Relaxed structures: Pm-3m ZrIr3(100) on Pnma HfSi(001)

5 cells of ZrIr3(100) on 3 of HfSi(001), with [010] along [010]; the film is strained by +4.3% and −4.6% in the plane and +0.7% along its normal. The learned potential PET-MAD placed the film on the substrate, for up to three pairs of terminations. DFT then relaxed up to 6 Å on each side of the interface, with the rest of the substrate held and the rest of the film rigid, and the same atoms of each slab alone.

The interface (30 Hf, 45 Ir, 30 Si and 15 Zr atoms), relaxed in r2SCAN+rVV10:
120
Lattice="3.7609 0 0 0 20.5601 0 0 0 38.4" pbc="T T F"
Si 2.82 0.242 7.523
Si 2.82 7.095 7.523
Si 2.82 13.949 7.523
Hf 0.938 2.042 7.63
Hf 0.938 8.896 7.63
Hf 0.938 15.749 7.63
Si 2.82 3.749 8.552
Si 2.82 10.603 8.552
Si 2.82 17.456 8.552
Hf 0.939 5.686 8.769
Hf 0.939 12.539 8.769
Hf 0.939 19.392 8.769
Hf 2.82 1.23 10.109
Si 0.94 3.162 10.13
Hf 2.82 8.083 10.109
Si 0.94 10.015 10.13
Hf 2.82 14.937 10.109
Si 0.94 16.869 10.13
Si 0.94 6.571 11.322
Si 0.94 13.424 11.322
Si 0.94 20.277 11.322
Hf 2.82 4.644 11.359
Hf 2.82 11.498 11.359
Hf 2.82 18.351 11.359
Hf 0.94 2.225 12.681
Hf 0.94 9.078 12.681
Hf 0.94 15.932 12.681
Si 2.821 0.294 12.753
Si 2.821 7.147 12.753
Si 2.821 14.001 12.753
Si 2.821 3.721 13.91
Si 2.821 10.574 13.91
Si 2.821 17.427 13.91
Hf 0.94 5.652 13.982
Hf 0.94 12.505 13.982
Hf 0.94 19.358 13.982
Hf 2.821 14.979 15.139
Si 0.94 16.926 15.228
Hf 2.821 1.131 15.341
Hf 2.821 8.015 15.405
Si 0.94 3.026 15.48
Si 0.94 9.987 15.574
Si 0.94 13.499 16.386
Si 0.94 6.465 16.526
Hf 2.821 18.385 16.593
Hf 2.821 4.496 16.651
Hf 2.821 11.625 16.685
Si 0.94 20.307 16.745
Si 2.821 14.219 17.602
Hf 0.94 15.96 17.562
Hf 0.94 2.006 18.343
Hf 0.94 9.563 18.677
Hf 0.94 5.686 19.044
Hf 0.94 18.273 19.149
Hf 0.94 13.418 19.213
Si 2.821 3.703 19.368
Si 2.821 20.223 19.385
Si 2.821 7.743 19.513
Si 2.821 11.458 19.49
Si 2.821 15.894 19.527
Ir 2.821 1.617 20.673
Ir 0.94 15.885 20.833
Ir 0.94 3.606 20.876
Ir 0.94 20.098 20.947
Ir 2.821 5.655 20.982
Ir 0.94 7.671 20.982
Ir 2.821 9.647 20.981
Ir 0.94 11.638 21.058
Ir 2.821 13.754 21.09
Ir 2.821 17.994 21.054
Zr 0.94 1.54 22.931
Ir 2.821 3.556 22.899
Ir 2.821 15.89 22.947
Ir 2.821 20.056 22.946
Zr 0.94 5.593 23.022
Ir 2.821 7.638 22.979
Ir 2.821 11.727 23.014
Zr 0.94 13.816 23.05
Zr 0.94 17.986 23.017
Zr 0.94 9.672 23.059
Ir 2.82 1.506 24.933
Ir 0.94 3.544 24.95
Ir 2.82 5.591 24.97
Ir 0.94 7.645 24.981
Ir 2.82 9.707 24.991
Ir 0.94 11.76 24.994
Ir 2.82 13.832 24.976
Ir 0.94 15.897 24.962
Ir 2.82 17.954 24.954
Ir 0.94 20.036 24.958
Zr 0.939 1.496 26.924
Zr 0.939 5.609 26.924
Zr 0.939 9.72 26.924
Zr 0.939 13.832 26.924
Zr 0.939 17.945 26.924
Ir 2.821 3.551 26.953
Ir 2.821 7.663 26.953
Ir 2.821 11.775 26.953
Ir 2.821 15.887 26.953
Ir 2.821 19.999 26.953
Ir 2.822 1.496 28.931
Ir 2.822 5.608 28.931
Ir 2.822 9.72 28.931
Ir 2.822 13.832 28.931
Ir 2.822 17.944 28.931
Ir 0.944 3.549 28.956
Ir 0.944 7.661 28.956
Ir 0.944 11.773 28.956
Ir 0.944 15.885 28.956
Ir 0.944 19.997 28.956
Zr 0.943 1.495 30.91
Ir 2.823 3.548 30.857
Zr 0.943 5.607 30.91
Ir 2.823 7.66 30.857
Zr 0.943 9.719 30.91
Ir 2.823 11.772 30.857
Zr 0.943 13.831 30.91
Ir 2.823 15.884 30.857
Zr 0.943 17.943 30.91
Ir 2.823 19.996 30.857

The strained slab of Pm-3m ZrIr3(100) alone (45 Ir and 15 Zr atoms), relaxed in r2SCAN+rVV10:
60
Lattice="3.7609 0 0 0 20.5601 0 0 0 23.04" pbc="T T F"
Ir 2.818 1.483 6.594
Ir 0.939 3.541 6.6
Ir 2.818 5.595 6.594
Ir 0.939 7.653 6.6
Ir 2.818 9.707 6.594
Ir 0.939 11.765 6.6
Ir 2.818 13.819 6.594
Ir 0.939 15.877 6.6
Ir 2.818 17.931 6.594
Ir 0.939 19.989 6.6
Zr 0.938 1.486 8.503
Ir 2.819 3.541 8.513
Zr 0.938 5.598 8.503
Ir 2.819 7.653 8.513
Zr 0.938 9.71 8.503
Ir 2.819 11.765 8.513
Zr 0.938 13.822 8.503
Ir 2.819 15.877 8.513
Zr 0.938 17.934 8.503
Ir 2.819 19.989 8.513
Ir 2.818 1.485 10.496
Ir 0.938 3.541 10.489
Ir 2.818 5.597 10.496
Ir 0.938 7.653 10.489
Ir 2.818 9.709 10.496
Ir 0.938 11.765 10.489
Ir 2.818 13.821 10.496
Ir 0.938 15.877 10.489
Ir 2.818 17.933 10.496
Ir 0.938 19.989 10.489
Zr 0.937 1.486 12.445
Zr 0.937 5.598 12.445
Zr 0.937 9.71 12.445
Zr 0.937 13.822 12.445
Zr 0.937 17.934 12.445
Ir 2.819 3.541 12.474
Ir 2.819 7.653 12.474
Ir 2.819 11.765 12.474
Ir 2.819 15.877 12.474
Ir 2.819 19.989 12.474
Ir 2.82 1.486 14.452
Ir 0.942 3.539 14.478
Ir 2.82 5.598 14.452
Ir 0.942 7.651 14.478
Ir 2.82 9.71 14.452
Ir 0.942 11.763 14.478
Ir 2.82 13.822 14.452
Ir 0.942 15.875 14.478
Ir 2.82 17.934 14.452
Ir 0.942 19.987 14.478
Zr 0.941 1.485 16.431
Ir 2.821 3.538 16.379
Zr 0.941 5.597 16.431
Ir 2.821 7.65 16.379
Zr 0.941 9.709 16.431
Ir 2.821 11.762 16.379
Zr 0.941 13.821 16.431
Ir 2.821 15.874 16.379
Zr 0.941 17.933 16.431
Ir 2.821 19.986 16.379
